Relaxed structures from a DFT study of interstitial H at the Si core of the Frank partial of vacancy type in SiC (P63mc)

They can include metastable forms and reference structures, such as a clean host or a free molecule. Learned potentials proposed many of the starting structures, and made any amorphous part.

The defect in the perfect supercell (C384HSi384, net moment 1 μB), relaxed in r2SCAN:
769
Lattice="15.992 -20.1532 0 15.992 20.1532 0 0 0 12.3107" pbc="T T T"
Si 17.772 -17.63 -0.001
C 17.77 -15.736 0
Si 15.993 -15.113 -0.001
C 10.662 -13.225 0
C 15.993 -13.225 0
C 21.324 -13.226 0
Si 14.216 -12.594 0
Si 19.547 -12.594 0
C 8.885 -10.7 0
C 14.216 -10.7 0
C 19.547 -10.7 0
Si 10.662 -10.076 0
Si 15.993 -10.076 0
Si 21.324 -10.076 0
C 10.662 -8.188 0
C 15.993 -8.188 0
C 21.323 -8.188 0
Si 7.109 -7.557 0
Si 12.439 -7.557 0
Si 17.77 -7.557 0
Si 23.1 -7.557 0
C 7.109 -5.662 0
C 12.439 -5.662 0
C 17.77 -5.662 0
C 23.1 -5.662 0
Si 5.332 -5.039 0
Si 10.662 -5.038 0
Si 15.993 -5.038 0
Si 21.323 -5.039 0
Si 26.654 -5.04 -0.001
C 5.332 -3.15 0
C 10.663 -3.15 0
C 15.993 -3.15 0
C 21.323 -3.15 0
Si 3.554 -2.519 0.001
Si 8.886 -2.519 0
Si 14.216 -2.519 0
Si 19.546 -2.519 0
Si 24.875 -2.519 -0.001
C 3.557 -0.624 -0.001
C 8.886 -0.624 0
C 14.216 -0.624 0
C 19.546 -0.624 0
C 24.876 -0.624 -0.001
Si 5.333 0 -0.001
Si 10.662 0 0
Si 15.993 -0.001 0
Si 21.323 0 0
Si 26.653 0 -0.001
C 5.332 1.889 0
C 10.662 1.888 0
C 15.993 1.888 0
C 21.323 1.888 0
C 26.654 1.889 0
Si 7.109 2.52 0
Si 12.439 2.519 0
Si 17.77 2.519 0
Si 23.1 2.52 0
C 7.109 4.414 0
C 12.439 4.414 0
C 17.77 4.414 0
C 23.1 4.414 0
C 28.431 4.417 -0.001
Si 5.332 5.039 0
Si 10.662 5.037 0
Si 15.993 5.037 0
Si 21.323 5.038 0
Si 26.654 5.039 0
C 10.662 6.926 0
C 15.993 6.926 0
C 21.324 6.926 0
Si 8.885 7.557 0
Si 14.216 7.556 0
Si 19.547 7.557 0
Si 24.877 7.558 0
C 8.885 9.452 0
C 14.216 9.451 0
C 19.547 9.451 0
Si 10.662 10.075 0
Si 15.993 10.074 0
Si 21.324 10.076 0
C 10.661 11.963 0
C 15.993 11.963 -0.001
C 21.324 11.965 0
Si 17.771 12.593 0
C 17.773 14.486 0
Si 14.223 17.632 0.013
Si 15.104 -17.63 1.539
C 15.104 -15.736 1.539
Si 13.327 -15.113 1.539
Si 18.659 -15.113 1.539
C 13.327 -13.225 1.539
C 18.659 -13.225 1.539
Si 11.55 -12.594 1.539
Si 16.882 -12.594 1.539
C 11.551 -10.7 1.539
C 16.882 -10.7 1.539
C 22.212 -10.7 1.539
Si 7.997 -10.077 1.539
Si 13.328 -10.076 1.539
Si 18.658 -10.076 1.539
C 7.997 -8.188 1.539
C 13.328 -8.188 1.539
C 18.658 -8.188 1.539
C 23.989 -8.188 1.539
Si 9.774 -7.557 1.539
Si 15.104 -7.557 1.539
Si 20.435 -7.557 1.539
Si 25.766 -7.558 1.539
C 9.774 -5.662 1.539
C 15.104 -5.662 1.539
C 20.435 -5.662 1.539
C 25.766 -5.663 1.539
Si 7.997 -5.039 1.539
Si 13.328 -5.038 1.539
Si 18.658 -5.038 1.539
Si 23.989 -5.039 1.539
C 29.296 -3.171 1.539
C 2.666 -3.149 1.539
C 7.997 -3.15 1.539
C 13.328 -3.15 1.539
C 18.658 -3.15 1.539
C 23.988 -3.15 1.539
Si 6.22 -2.519 1.539
Si 11.551 -2.519 1.539
Si 16.881 -2.519 1.539
Si 22.211 -2.519 1.539
Si 27.535 -2.522 1.539
C 0.896 -0.612 1.539
C 6.221 -0.624 1.539
C 11.551 -0.624 1.539
C 16.881 -0.624 1.539
C 22.212 -0.624 1.539
C 27.54 -0.624 1.539
Si 2.676 0.004 1.539
Si 7.997 0 1.539
Si 13.328 0 1.539
Si 18.658 0 1.539
Si 23.988 0 1.539
Si 29.312 0.011 1.539
C 2.668 1.892 1.539
C 7.997 1.888 1.539
C 13.328 1.888 1.539
C 18.658 1.888 1.539
C 23.989 1.889 1.539
C 29.318 1.896 1.539
Si 4.445 2.521 1.539
Si 9.774 2.519 1.539
Si 15.104 2.519 1.539
Si 20.435 2.519 1.539
Si 25.765 2.52 1.539
C 4.444 4.416 1.539
C 9.774 4.414 1.539
C 15.104 4.414 1.539
C 20.435 4.414 1.539
C 25.766 4.415 1.539
Si 7.997 5.038 1.539
Si 13.328 5.037 1.539
Si 18.658 5.037 1.539
Si 23.989 5.038 1.539
C 7.997 6.927 1.539
C 13.328 6.926 1.539
C 18.658 6.926 1.539
C 23.989 6.927 1.539
Si 6.22 7.558 1.539
Si 11.551 7.557 1.539
Si 16.881 7.557 1.539
Si 22.212 7.558 1.539
C 11.55 9.451 1.539
C 16.882 9.451 1.539
C 22.212 9.452 1.539
Si 7.997 10.076 1.539
Si 13.327 10.074 1.539
Si 18.659 10.074 1.539
C 13.327 11.962 1.539
C 18.659 11.962 1.539
Si 15.104 12.592 1.539
Si 20.435 12.595 1.539
C 15.104 14.486 1.539
C 20.435 14.49 1.539
Si 13.323 15.103 1.539
Si 18.658 15.115 1.539
Si 16.867 17.631 1.538
H 15.105 18.347 1.538
Si 15.996 -20.142 3.084
C 15.994 -18.258 3.079
Si 17.772 -17.63 3.078
C 17.77 -15.736 3.078
Si 15.993 -15.113 3.078
C 10.662 -13.225 3.078
C 15.993 -13.225 3.078
C 21.324 -13.226 3.078
Si 14.216 -12.594 3.078
Si 19.547 -12.594 3.078
C 8.885 -10.7 3.078
C 14.216 -10.7 3.078
C 19.547 -10.7 3.078
Si 10.662 -10.076 3.078
Si 15.993 -10.076 3.078
Si 21.324 -10.076 3.078
C 10.662 -8.188 3.078
C 15.993 -8.188 3.078
C 21.323 -8.188 3.078
Si 7.109 -7.557 3.078
Si 12.439 -7.557 3.078
Si 17.77 -7.557 3.078
Si 23.1 -7.557 3.078
C 7.109 -5.662 3.078
C 12.439 -5.662 3.078
C 17.77 -5.662 3.078
C 23.1 -5.662 3.078
Si 5.332 -5.039 3.077
Si 10.662 -5.038 3.078
Si 15.993 -5.038 3.078
Si 21.323 -5.039 3.078
Si 26.654 -5.04 3.078
C 26.651 -3.15 3.079
C 5.332 -3.15 3.078
C 10.663 -3.15 3.077
C 15.993 -3.15 3.078
C 21.323 -3.15 3.078
Si 3.554 -2.519 3.076
Si 8.886 -2.519 3.077
Si 14.216 -2.519 3.078
Si 19.546 -2.519 3.078
Si 24.875 -2.519 3.079
C 3.557 -0.624 3.078
C 8.886 -0.624 3.078
C 14.216 -0.624 3.077
C 19.546 -0.624 3.078
C 24.876 -0.624 3.078
C 30.204 -0.611 3.084
Si 5.333 0 3.078
Si 10.663 0 3.078
Si 15.993 0 3.078
Si 21.323 0 3.078
Si 26.653 0 3.078
C 5.332 1.889 3.078
C 10.662 1.888 3.078
C 15.993 1.888 3.078
C 21.323 1.888 3.078
C 26.654 1.889 3.078
Si 7.109 2.52 3.078
Si 12.439 2.519 3.078
Si 17.77 2.519 3.078
Si 23.1 2.52 3.078
Si 28.429 2.523 3.079
C 7.109 4.414 3.078
C 12.439 4.414 3.078
C 17.77 4.414 3.078
C 23.1 4.414 3.078
C 28.431 4.417 3.078
Si 5.332 5.039 3.078
Si 10.662 5.037 3.078
Si 15.993 5.037 3.078
Si 21.323 5.038 3.078
Si 26.654 5.039 3.078
C 10.662 6.926 3.078
C 15.993 6.926 3.078
C 21.324 6.926 3.078
Si 8.885 7.557 3.078
Si 14.216 7.556 3.078
Si 19.547 7.557 3.078
Si 24.877 7.558 3.078
C 8.885 9.452 3.078
C 14.216 9.451 3.078
C 19.547 9.451 3.078
Si 10.662 10.075 3.078
Si 15.993 10.074 3.078
Si 21.324 10.076 3.078
C 10.661 11.963 3.078
C 15.993 11.963 3.078
C 21.324 11.965 3.078
Si 12.438 12.593 3.079
Si 17.771 12.593 3.077
C 12.437 14.486 3.08
C 17.773 14.486 3.078
Si 15.995 15.103 3.081
C 16.005 16.982 3.097
Si 14.223 17.632 3.064
Si 15.104 -17.63 4.618
C 15.104 -15.736 4.617
Si 13.327 -15.113 4.617
Si 18.659 -15.114 4.617
C 13.327 -13.225 4.617
C 18.658 -13.225 4.617
Si 11.55 -12.594 4.616
Si 16.882 -12.594 4.616
C 11.551 -10.7 4.616
C 16.882 -10.7 4.616
C 22.212 -10.7 4.616
Si 7.997 -10.077 4.616
Si 13.328 -10.076 4.616
Si 18.658 -10.076 4.616
C 7.997 -8.188 4.616
C 13.328 -8.188 4.616
C 18.658 -8.188 4.616
C 23.989 -8.188 4.616
Si 9.774 -7.557 4.616
Si 15.104 -7.557 4.616
Si 20.435 -7.557 4.616
Si 25.766 -7.558 4.617
C 9.774 -5.662 4.616
C 15.104 -5.662 4.616
C 20.435 -5.662 4.616
C 25.765 -5.663 4.617
Si 7.997 -5.039 4.616
Si 13.328 -5.038 4.616
Si 18.658 -5.038 4.616
Si 23.989 -5.039 4.617
C 2.67 -3.15 4.618
C 7.997 -3.15 4.616
C 13.328 -3.15 4.616
C 18.658 -3.15 4.616
C 23.988 -3.15 4.617
C 29.32 -3.15 4.615
Si 6.221 -2.519 4.616
Si 11.551 -2.519 4.616
Si 16.881 -2.519 4.616
Si 22.211 -2.519 4.617
Si 27.544 -2.519 4.616
C 0.891 -0.624 4.618
C 6.221 -0.624 4.617
C 11.551 -0.624 4.616
C 16.881 -0.624 4.616
C 22.211 -0.624 4.616
C 27.541 -0.624 4.617
Si 2.668 0 4.617
Si 7.998 0 4.616
Si 13.328 0 4.616
Si 18.658 0 4.616
Si 23.988 0 4.617
Si 29.314 0.004 4.624
C 2.667 1.889 4.616
C 7.997 1.888 4.616
C 13.328 1.888 4.616
C 18.658 1.888 4.616
C 23.988 1.889 4.616
C 29.318 1.893 4.618
Si 4.444 2.52 4.617
Si 9.774 2.519 4.616
Si 15.104 2.519 4.616
Si 20.435 2.519 4.616
Si 25.765 2.52 4.617
C 4.443 4.415 4.616
C 9.774 4.414 4.616
C 15.104 4.414 4.616
C 20.435 4.414 4.616
C 25.765 4.415 4.616
Si 7.997 5.038 4.616
Si 13.328 5.037 4.616
Si 18.658 5.037 4.616
Si 23.989 5.038 4.616
C 7.997 6.927 4.616
C 13.328 6.926 4.616
C 18.658 6.926 4.616
C 23.989 6.927 4.616
Si 6.22 7.558 4.616
Si 11.551 7.557 4.616
Si 16.881 7.557 4.616
Si 22.212 7.558 4.616
C 11.55 9.451 4.616
C 16.882 9.451 4.617
C 22.212 9.452 4.616
Si 7.997 10.076 4.616
Si 13.327 10.074 4.617
Si 18.659 10.075 4.617
C 13.327 11.962 4.617
C 18.659 11.963 4.617
Si 15.104 12.592 4.617
Si 20.436 12.595 4.616
C 15.103 14.485 4.619
C 20.436 14.49 4.617
Si 13.328 15.114 4.616
Si 18.659 15.114 4.616
Si 16.885 17.631 4.622
C 15.993 -18.264 6.155
Si 17.77 -17.633 6.155
C 17.77 -15.738 6.155
Si 15.993 -15.113 6.155
C 10.662 -13.225 6.155
C 15.993 -13.225 6.155
C 21.324 -13.226 6.155
Si 14.216 -12.594 6.155
Si 19.547 -12.595 6.155
C 8.885 -10.7 6.155
C 14.216 -10.7 6.155
C 19.547 -10.7 6.155
Si 10.662 -10.076 6.155
Si 15.993 -10.076 6.155
Si 21.324 -10.076 6.155
C 10.662 -8.188 6.155
C 15.993 -8.188 6.155
C 21.323 -8.188 6.155
Si 7.109 -7.557 6.155
Si 12.439 -7.557 6.155
Si 17.77 -7.557 6.155
Si 23.1 -7.557 6.155
C 7.109 -5.662 6.155
C 12.439 -5.662 6.155
C 17.77 -5.662 6.155
C 23.1 -5.662 6.155
Si 5.332 -5.039 6.155
Si 10.662 -5.038 6.155
Si 15.993 -5.038 6.155
Si 21.323 -5.038 6.155
Si 26.654 -5.039 6.155
C 5.333 -3.15 6.156
C 10.663 -3.15 6.155
C 15.993 -3.15 6.155
C 21.323 -3.15 6.155
C 26.654 -3.15 6.155
Si 3.557 -2.519 6.156
Si 8.886 -2.519 6.155
Si 14.216 -2.519 6.155
Si 19.546 -2.519 6.155
Si 24.877 -2.519 6.155
C 3.556 -0.624 6.155
C 8.886 -0.624 6.155
C 14.216 -0.624 6.155
C 19.546 -0.624 6.155
C 24.876 -0.624 6.155
C 30.208 -0.623 6.156
Si 0.001 0 6.156
Si 5.332 0 6.155
Si 10.663 0 6.155
Si 15.993 0 6.155
Si 21.323 0 6.155
Si 26.652 0 6.156
C 5.332 1.889 6.155
C 10.662 1.888 6.155
C 15.993 1.888 6.155
C 21.323 1.888 6.155
C 26.653 1.889 6.155
Si 7.109 2.52 6.155
Si 12.439 2.519 6.155
Si 17.77 2.519 6.155
Si 23.1 2.52 6.155
Si 28.43 2.522 6.156
C 7.109 4.414 6.155
C 12.439 4.414 6.155
C 17.77 4.414 6.155
C 23.1 4.414 6.155
C 28.43 4.416 6.156
Si 5.332 5.038 6.155
Si 10.662 5.038 6.155
Si 15.993 5.037 6.155
Si 21.323 5.038 6.155
Si 26.653 5.039 6.155
C 10.662 6.926 6.155
C 15.993 6.926 6.155
C 21.324 6.926 6.155
Si 8.885 7.558 6.155
Si 14.216 7.557 6.155
Si 19.547 7.557 6.155
Si 24.877 7.558 6.155
C 8.885 9.452 6.155
C 14.216 9.451 6.155
C 19.547 9.452 6.155
Si 10.662 10.076 6.155
Si 15.993 10.075 6.155
Si 21.324 10.076 6.155
C 10.662 11.964 6.155
C 15.993 11.963 6.156
C 21.324 11.965 6.155
Si 12.439 12.595 6.155
Si 17.77 12.595 6.155
C 12.439 14.49 6.155
C 17.77 14.49 6.155
Si 15.992 15.113 6.155
C 15.993 17.003 6.158
Si 14.215 17.634 6.154
Si 15.104 -17.633 7.694
C 15.104 -15.738 7.694
Si 13.327 -15.113 7.694
Si 18.658 -15.114 7.694
C 13.328 -13.225 7.694
C 18.658 -13.226 7.694
Si 11.551 -12.594 7.694
Si 16.882 -12.594 7.694
C 11.551 -10.7 7.694
C 16.882 -10.7 7.694
C 22.212 -10.7 7.694
Si 7.997 -10.077 7.694
Si 13.328 -10.076 7.694
Si 18.658 -10.076 7.694
C 7.997 -8.188 7.694
C 13.328 -8.188 7.694
C 18.658 -8.188 7.694
C 23.989 -8.188 7.694
Si 9.774 -7.557 7.694
Si 15.104 -7.557 7.694
Si 20.435 -7.557 7.694
Si 25.766 -7.557 7.694
C 9.774 -5.662 7.694
C 15.105 -5.662 7.694
C 20.435 -5.662 7.694
C 25.765 -5.663 7.694
Si 7.997 -5.039 7.694
Si 13.328 -5.038 7.694
Si 18.658 -5.038 7.694
Si 23.989 -5.039 7.694
C 2.667 -3.15 7.694
C 7.998 -3.15 7.694
C 13.328 -3.15 7.694
C 18.658 -3.15 7.694
C 23.989 -3.15 7.694
C 29.319 -3.15 7.694
Si 6.222 -2.519 7.694
Si 11.551 -2.519 7.694
Si 16.881 -2.519 7.694
Si 22.212 -2.519 7.694
Si 27.543 -2.52 7.694
C 0.89 -0.624 7.694
C 6.221 -0.624 7.694
C 11.551 -0.624 7.694
C 16.881 -0.624 7.694
C 22.211 -0.624 7.694
C 27.542 -0.624 7.694
Si 2.667 0 7.694
Si 7.998 0 7.694
Si 13.328 0 7.694
Si 18.658 0 7.694
Si 23.988 0 7.694
Si 29.319 0 7.694
C 2.666 1.889 7.694
C 7.997 1.888 7.694
C 13.328 1.888 7.694
C 18.658 1.888 7.694
C 23.988 1.889 7.694
C 29.319 1.89 7.694
Si 4.443 2.52 7.694
Si 9.774 2.519 7.694
Si 15.104 2.519 7.694
Si 20.435 2.519 7.694
Si 25.765 2.52 7.694
C 4.443 4.415 7.694
C 9.774 4.414 7.694
C 15.104 4.414 7.694
C 20.435 4.414 7.694
C 25.765 4.415 7.694
Si 7.997 5.038 7.694
Si 13.328 5.037 7.694
Si 18.658 5.037 7.694
Si 23.988 5.038 7.694
C 7.997 6.927 7.694
C 13.328 6.926 7.694
C 18.658 6.926 7.694
C 23.989 6.927 7.694
Si 6.22 7.558 7.694
Si 11.551 7.557 7.694
Si 16.882 7.557 7.694
Si 22.212 7.558 7.694
C 11.551 9.452 7.694
C 16.882 9.451 7.694
C 22.212 9.452 7.694
Si 7.997 10.076 7.694
Si 13.328 10.075 7.694
Si 18.659 10.075 7.694
C 13.328 11.964 7.694
C 18.659 11.964 7.694
Si 15.104 12.595 7.694
Si 20.435 12.596 7.694
C 15.104 14.49 7.694
C 20.435 14.491 7.694
Si 13.327 15.114 7.694
Si 18.658 15.114 7.694
Si 16.881 17.634 7.694
C 15.993 -18.264 9.233
Si 17.77 -17.633 9.233
C 17.77 -15.738 9.233
Si 15.993 -15.113 9.232
C 10.662 -13.225 9.233
C 15.993 -13.225 9.233
C 21.324 -13.226 9.233
Si 14.216 -12.594 9.233
Si 19.547 -12.595 9.233
C 8.885 -10.7 9.233
C 14.216 -10.7 9.233
C 19.547 -10.7 9.233
Si 10.662 -10.076 9.233
Si 15.993 -10.076 9.233
Si 21.324 -10.076 9.233
C 10.662 -8.188 9.233
C 15.993 -8.188 9.233
C 21.323 -8.188 9.233
Si 7.109 -7.557 9.233
Si 12.439 -7.557 9.233
Si 17.77 -7.557 9.233
Si 23.1 -7.557 9.233
C 7.109 -5.662 9.233
C 12.439 -5.662 9.233
C 17.77 -5.662 9.233
C 23.1 -5.662 9.233
Si 5.332 -5.039 9.233
Si 10.662 -5.038 9.233
Si 15.993 -5.038 9.233
Si 21.323 -5.038 9.233
Si 26.654 -5.039 9.233
C 5.333 -3.15 9.232
C 10.663 -3.15 9.233
C 15.993 -3.15 9.233
C 21.323 -3.15 9.233
C 26.654 -3.15 9.233
Si 3.557 -2.519 9.232
Si 8.886 -2.519 9.233
Si 14.216 -2.519 9.233
Si 19.546 -2.519 9.233
Si 24.877 -2.519 9.233
C 3.556 -0.624 9.232
C 8.886 -0.624 9.233
C 14.216 -0.624 9.233
C 19.546 -0.624 9.233
C 24.876 -0.624 9.232
C 30.208 -0.624 9.232
Si 0.001 0 9.232
Si 5.332 0 9.232
Si 10.663 0 9.233
Si 15.993 0 9.233
Si 21.323 0 9.233
Si 26.652 0 9.232
C 5.332 1.889 9.233
C 10.662 1.888 9.233
C 15.993 1.888 9.233
C 21.323 1.888 9.233
C 26.653 1.889 9.232
Si 7.109 2.52 9.233
Si 12.439 2.519 9.233
Si 17.77 2.519 9.233
Si 23.1 2.52 9.233
Si 28.43 2.522 9.232
C 7.109 4.414 9.233
C 12.439 4.414 9.233
C 17.77 4.414 9.233
C 23.1 4.414 9.233
C 28.43 4.416 9.232
Si 5.332 5.038 9.233
Si 10.662 5.038 9.233
Si 15.993 5.037 9.233
Si 21.323 5.038 9.233
Si 26.653 5.039 9.233
C 10.662 6.926 9.233
C 15.993 6.926 9.233
C 21.324 6.926 9.233
Si 8.885 7.558 9.233
Si 14.216 7.557 9.233
Si 19.547 7.557 9.233
Si 24.877 7.558 9.233
C 8.885 9.452 9.233
C 14.216 9.451 9.233
C 19.547 9.452 9.233
Si 10.662 10.076 9.233
Si 15.993 10.075 9.232
Si 21.324 10.076 9.233
C 10.662 11.964 9.233
C 15.993 11.963 9.232
C 21.324 11.965 9.233
Si 12.439 12.595 9.233
Si 17.77 12.595 9.233
C 12.439 14.49 9.233
C 17.77 14.49 9.233
Si 15.992 15.113 9.233
C 15.993 17.003 9.23
Si 14.215 17.634 9.234
Si 15.104 -17.63 10.77
C 15.104 -15.736 10.771
Si 13.327 -15.113 10.771
Si 18.659 -15.114 10.771
C 13.327 -13.225 10.771
C 18.658 -13.225 10.771
Si 11.55 -12.594 10.772
Si 16.882 -12.594 10.771
C 11.551 -10.7 10.772
C 16.882 -10.7 10.772
C 22.212 -10.7 10.772
Si 7.997 -10.077 10.772
Si 13.328 -10.076 10.772
Si 18.658 -10.076 10.772
C 7.997 -8.188 10.772
C 13.328 -8.188 10.772
C 18.658 -8.188 10.772
C 23.989 -8.188 10.772
Si 9.774 -7.557 10.772
Si 15.104 -7.557 10.772
Si 20.435 -7.557 10.772
Si 25.766 -7.558 10.771
C 9.774 -5.662 10.772
C 15.104 -5.662 10.772
C 20.435 -5.662 10.772
C 25.765 -5.663 10.771
Si 7.997 -5.039 10.772
Si 13.328 -5.038 10.772
Si 18.658 -5.038 10.772
Si 23.989 -5.039 10.771
C 2.67 -3.15 10.77
C 7.997 -3.15 10.772
C 13.328 -3.15 10.772
C 18.658 -3.15 10.772
C 23.988 -3.15 10.771
C 29.32 -3.15 10.773
Si 6.221 -2.519 10.772
Si 11.551 -2.519 10.772
Si 16.881 -2.519 10.772
Si 22.211 -2.519 10.771
Si 27.544 -2.519 10.772
C 0.891 -0.624 10.77
C 6.221 -0.624 10.771
C 11.551 -0.624 10.772
C 16.881 -0.624 10.772
C 22.211 -0.624 10.771
C 27.541 -0.624 10.771
Si 2.668 0 10.771
Si 7.998 0 10.771
Si 13.328 0 10.772
Si 18.658 0 10.772
Si 23.988 0 10.771
Si 29.314 0.004 10.764
C 2.667 1.889 10.771
C 7.997 1.888 10.771
C 13.328 1.888 10.772
C 18.658 1.888 10.772
C 23.988 1.889 10.771
C 29.318 1.893 10.77
Si 4.444 2.52 10.771
Si 9.774 2.519 10.772
Si 15.104 2.519 10.772
Si 20.435 2.519 10.772
Si 25.765 2.52 10.771
C 4.443 4.415 10.772
C 9.774 4.414 10.772
C 15.104 4.414 10.772
C 20.435 4.414 10.772
C 25.765 4.415 10.772
Si 7.997 5.038 10.771
Si 13.328 5.037 10.772
Si 18.658 5.037 10.772
Si 23.989 5.038 10.772
C 7.997 6.927 10.771
C 13.328 6.926 10.772
C 18.658 6.926 10.771
C 23.989 6.927 10.772
Si 6.22 7.558 10.771
Si 11.551 7.557 10.772
Si 16.881 7.557 10.772
Si 22.212 7.558 10.772
C 11.55 9.451 10.772
C 16.882 9.451 10.771
C 22.212 9.452 10.772
Si 7.997 10.076 10.772
Si 13.327 10.074 10.771
Si 18.659 10.075 10.771
C 13.327 11.962 10.771
C 18.659 11.963 10.771
Si 15.104 12.592 10.771
Si 20.436 12.595 10.771
C 15.103 14.485 10.769
C 20.436 14.49 10.771
Si 13.328 15.114 10.772
Si 18.659 15.114 10.772
Si 16.885 17.631 10.766
Si 15.996 -20.142 12.304
C 15.994 -18.258 12.309
C 26.651 -3.15 12.309
C 30.204 -0.612 12.304
Si 28.429 2.523 12.309
Si 12.438 12.593 12.309
C 12.437 14.486 12.308
Si 15.995 15.103 12.307
C 16.005 16.982 12.29
